Relaxed surfaces of SbSc3Te2 (R-3m)

Miller indices refer to the conventional cell with roughly a = 4.1 Å, c = 30.4 Å. A slab's termination, or an adsorbate's site, needn't be the most stable one. Unless it was free, the lattice is the bulk crystal's, which may come from another functional.

A (01-12) slab (3 Sb, 9 Sc and 6 Te atoms), relaxed in RPBE:
18
Lattice="4.2156 0 0 0 10.6247 0 0 0 25.1736" pbc="T T F"
Te 0 2.204 7.495
Sc 2.108 0.22 8.49
Sb 0 8.866 8.815
Sc 2.108 3.414 9.181
Sc 2.108 7.2 9.93
Te 0 5.078 10.554
Te 2.108 1.318 11.153
Sc 0 9.909 11.737
Sc 0 2.803 12.587
Sb 2.108 8.116 12.587
Sc 0 6.322 13.437
Te 2.108 4.289 14.02
Te 0 0.529 14.619
Sc 2.108 9.032 15.244
Sc 2.108 2.193 15.993
Sb 0 7.365 16.358
Sc 2.108 5.386 16.683
Te 0 3.402 17.679

A (01-12) slab with O added as an adsorbate (1 O, 6 Sb, 18 Sc and 12 Te atoms), relaxed in RPBE with the first 20 atoms held:
37
Lattice="8.4313 0 0 0 10.6247 0 0 0 25.1736" pbc="T T F"
Te 0 2.204 6.245
Te 4.216 2.204 6.245
Sc 2.108 0.22 7.24
Sc 6.323 0.22 7.24
Sb 0 8.866 7.565
Sb 4.216 8.866 7.565
Sc 2.108 3.414 7.931
Sc 6.323 3.414 7.931
Sc 2.108 7.2 8.68
Sc 6.323 7.2 8.68
Te 0 5.078 9.304
Te 4.216 5.078 9.304
Te 2.108 1.318 9.903
Te 6.323 1.318 9.903
Sc 0 9.909 10.487
Sc 4.216 9.909 10.487
Sc 0 2.803 11.337
Sc 4.216 2.803 11.337
Sb 2.108 8.116 11.337
Sb 6.323 8.116 11.337
Sc 0.032 6.276 12.166
Sc 4.184 6.276 12.166
Te 6.323 4.274 12.78
Te 2.108 4.161 12.875
Te 4.28 0.544 13.311
Te 8.366 0.544 13.311
Sc 6.323 9.01 13.993
Sc 2.107 9.196 14.42
Sc 6.323 2.166 14.75
Sb 4.228 7.282 15.079
Sb 8.418 7.282 15.079
Sc 2.107 1.687 15.187
Sc 2.107 5.32 15.478
Sc 6.323 5.335 15.458
O 2.107 10.548 15.793
Te 4.241 3.376 16.487
Te 8.405 3.376 16.488

A (01-12) slab (6 Sb, 18 Sc and 12 Te atoms), relaxed in RPBE with the first 20 atoms held:
36
Lattice="8.4313 0 0 0 10.6247 0 0 0 25.1736" pbc="T T F"
Te 0 2.204 6.245
Te 4.216 2.204 6.245
Sc 2.108 0.22 7.24
Sc 6.323 0.22 7.24
Sb 0 8.866 7.565
Sb 4.216 8.866 7.565
Sc 2.108 3.414 7.931
Sc 6.323 3.414 7.931
Sc 2.108 7.2 8.68
Sc 6.323 7.2 8.68
Te 0 5.078 9.304
Te 4.216 5.078 9.304
Te 2.108 1.318 9.903
Te 6.323 1.318 9.903
Sc 0 9.909 10.487
Sc 4.216 9.909 10.487
Sc 0 2.803 11.337
Sc 4.216 2.803 11.337
Sb 2.108 8.116 11.337
Sb 6.323 8.116 11.337
Sc 4.217 6.326 12.186
Sc 8.43 6.327 12.187
Te 2.108 4.295 12.761
Te 6.323 4.292 12.765
Te 0.002 0.528 13.372
Te 4.213 0.528 13.372
Sc 2.107 9.029 13.993
Sc 6.323 9.028 13.993
Sc 2.107 2.201 14.732
Sc 6.323 2.191 14.733
Sb -0.001 7.368 15.114
Sb 4.215 7.368 15.115
Sc 2.107 5.391 15.423
Sc 6.323 5.39 15.425
Te 0.001 3.406 16.417
Te 4.213 3.406 16.416

A (01-12) slab with O2H added as an adsorbate (1 H, 2 O, 6 Sb, 18 Sc and 12 Te atoms), relaxed in RPBE with the first 20 atoms held:
39
Lattice="8.4313 0 0 0 10.6247 0 0 0 25.1736" pbc="T T F"
Te 0 2.204 6.245
Te 4.216 2.204 6.245
Sc 2.108 0.22 7.24
Sc 6.323 0.22 7.24
Sb 0 8.866 7.565
Sb 4.216 8.866 7.565
Sc 2.108 3.414 7.931
Sc 6.323 3.414 7.931
Sc 2.108 7.2 8.68
Sc 6.323 7.2 8.68
Te 0 5.078 9.304
Te 4.216 5.078 9.304
Te 2.108 1.318 9.903
Te 6.323 1.318 9.903
Sc 0 9.909 10.487
Sc 4.216 9.909 10.487
Sc 0 2.803 11.337
Sc 4.216 2.803 11.337
Sb 2.108 8.116 11.337
Sb 6.323 8.116 11.337
Sc 4.269 6.28 12.144
Sc 8.378 6.28 12.144
Te 6.323 4.189 12.839
Te 2.108 4.296 12.788
Te 0.059 0.53 13.317
Te 4.155 0.53 13.317
Sc 2.107 9.059 13.963
Sc 6.323 9.443 14.619
Sc 2.107 2.156 14.698
Sb 4.234 7.326 15.037
Sb 8.412 7.326 15.037
Sc 6.323 5.303 15.441
Sc 2.107 5.42 15.472
O 6.323 10.515 16.152
Te 0.081 3.469 16.503
Te 4.132 3.471 16.501
Sc 6.32 1.532 17.127
O 6.31 1.267 18.987
H 6.303 0.593 19.678

A (01-12) slab with O2H added as an adsorbate (1 H, 2 O, 6 Sb, 18 Sc and 12 Te atoms), relaxed in RPBE with the first 20 atoms held:
39
Lattice="8.4313 0 0 0 10.6247 0 0 0 25.1736" pbc="T T F"
Te 0 2.204 6.245
Te 4.216 2.204 6.245
Sc 2.108 0.22 7.24
Sc 6.323 0.22 7.24
Sb 0 8.866 7.565
Sb 4.216 8.866 7.565
Sc 2.108 3.414 7.931
Sc 6.323 3.414 7.931
Sc 2.108 7.2 8.68
Sc 6.323 7.2 8.68
Te 0 5.078 9.304
Te 4.216 5.078 9.304
Te 2.108 1.318 9.903
Te 6.323 1.318 9.903
Sc 0 9.909 10.487
Sc 4.216 9.909 10.487
Sc 0 2.803 11.337
Sc 4.216 2.803 11.337
Sb 2.108 8.116 11.337
Sb 6.323 8.116 11.337
Sc 0.048 6.271 12.132
Sc 4.167 6.271 12.132
Te 2.108 4.188 12.834
Te 6.323 4.288 12.793
Te 4.264 0.542 13.341
Te 8.382 0.542 13.342
Sc 6.323 9.071 13.958
Sc 2.108 9.223 14.314
Sc 6.322 2.176 14.746
Sb 0.007 7.304 15.004
Sb 4.208 7.303 15.003
Sc 2.107 5.277 15.452
Sc 6.323 5.403 15.496
O 2.109 10.133 16.124
Te 4.313 3.512 16.493
Te 8.332 3.512 16.493
H 2.109 9.546 16.901
Sc 2.107 1.444 17.12
O 2.103 0.942 18.739
